Relaxed structures: amorphous Zr50Bi31Ti19 oxide

A learned potential made each cell by melting and quenching, and DFT then relaxed it at 0 K.

A cell of the glass, with its volume free (Bi12O66Ti6Zr18), relaxed in r2SCAN+rVV10:
102
Lattice="11.17 0 0 0 11.17 0 0 0 11.17" pbc="T T T"
Zr 5.731 1.531 0.174
O 1.668 3.378 0.153
Bi 0.731 10.848 0.308
O 4.559 3.091 0.428
O 7.452 0.162 0.457
Ti 1.267 7.374 0.675
O 7.763 8.102 0.709
O 11.1 8.946 0.718
O 2.683 9.002 0.754
O 10.013 0.621 0.938
Bi 3.999 5.459 0.99
O 4.86 10.999 1.027
O 10.794 6.541 1.062
Zr 6.582 9.687 1.412
O 7.326 2.489 1.639
O 4.979 7.294 1.579
Bi 2.7 2.265 1.829
Zr 9.441 7.994 1.776
O 10.057 3.908 1.905
Zr 8.04 4.388 1.873
O 2.409 6.628 2.004
Zr 8.522 0.853 2.29
O 5.83 4.877 2.417
O 8.643 9.824 2.398
O 8.026 6.389 2.643
O 3.244 4.259 2.689
Zr 3.408 8.605 2.708
O 6.787 0.138 3.108
O 5.471 9.088 3.119
O 1.031 2.251 3.183
O 4.553 2.106 3.275
Zr 5.977 6.985 3.413
O 3.226 10.52 3.606
O 0.429 5.541 3.657
O 1.569 8.275 3.656
O 9.429 1.797 3.781
Ti 5.111 3.821 3.827
O 9.852 7.844 3.814
Zr 10.974 3.619 3.922
O 4 7.04 4.049
O 8.77 4.314 4.067
Zr 2.369 5.675 4.124
Bi 5.074 0.318 4.36
O 7.302 7.912 4.742
Zr 8.611 6.249 4.772
Ti 0.279 7.786 4.846
O 6.342 3.025 4.932
O 6.259 5.567 4.863
Bi 1.456 0.046 5.013
Bi 8.475 9.689 5.114
O 1.565 3.951 5.249
O 3.975 4.448 5.169
Zr 8.349 2.638 5.337
O 0.04 9.391 5.602
O 8.028 0.763 5.888
O 2.938 1.614 5.887
O 10.245 3.162 5.938
O 10.315 6.501 5.902
O 1.785 6.801 5.865
Ti 2.849 3.372 6.407
O 7.998 5.735 6.668
O 6.748 9.936 6.701
O 2.545 10.231 6.656
Zr 6.127 4.636 6.764
Bi 4.495 8.495 6.944
O 0.364 0.632 6.968
O 8.996 8.611 7.044
O 5.211 1.099 7.157
O 7.378 3.086 7.238
O 4.369 3.912 7.533
Zr 7.081 0.812 7.669
Ti 1.765 6.487 7.688
Bi 10.987 2.531 7.848
Zr 9.543 6.549 7.824
Zr 3.474 0.536 7.893
O 1.844 4.656 7.859
Bi 0.53 9.892 8.022
O 6.116 7.703 8.112
Ti 7.537 8.956 8.111
O 3.274 7.286 8.213
O 9.064 1.673 8.319
O 2.423 2.263 8.325
O 0.249 7.245 8.321
O 4.474 9.919 8.471
O 9.684 4.699 8.629
O 6.508 4.977 8.805
O 7.83 10.557 9.012
Zr 8.031 3.689 9.273
O 8.378 7.518 9.256
Bi 3.2 3.848 9.486
O 2.11 10.503 9.505
O 6.952 1.906 9.713
O 10.675 10.98 9.721
O 4.347 0.845 9.906
Zr 8.961 0.784 10.273
Bi 6.613 6.86 10.288
O 1.824 6.377 10.547
Zr 4.002 10.025 10.512
O 9.474 2.753 10.562
O 5.702 9.017 10.742
O 7.952 4.933 11.121
Bi 10.902 4.431 11.167
